Relaxed crystal structures

Fe3Si (Fm-3m), relaxed in PBE:
{"group": "Fm-3m", "cell": {"a": 5.602}, "sites": [["Si", "4a", 0, 0, 0], ["Fe", "4b", 0.5, 0.5, 0.5], ["Fe", "8c", 0.25, 0.25, 0.25]]}
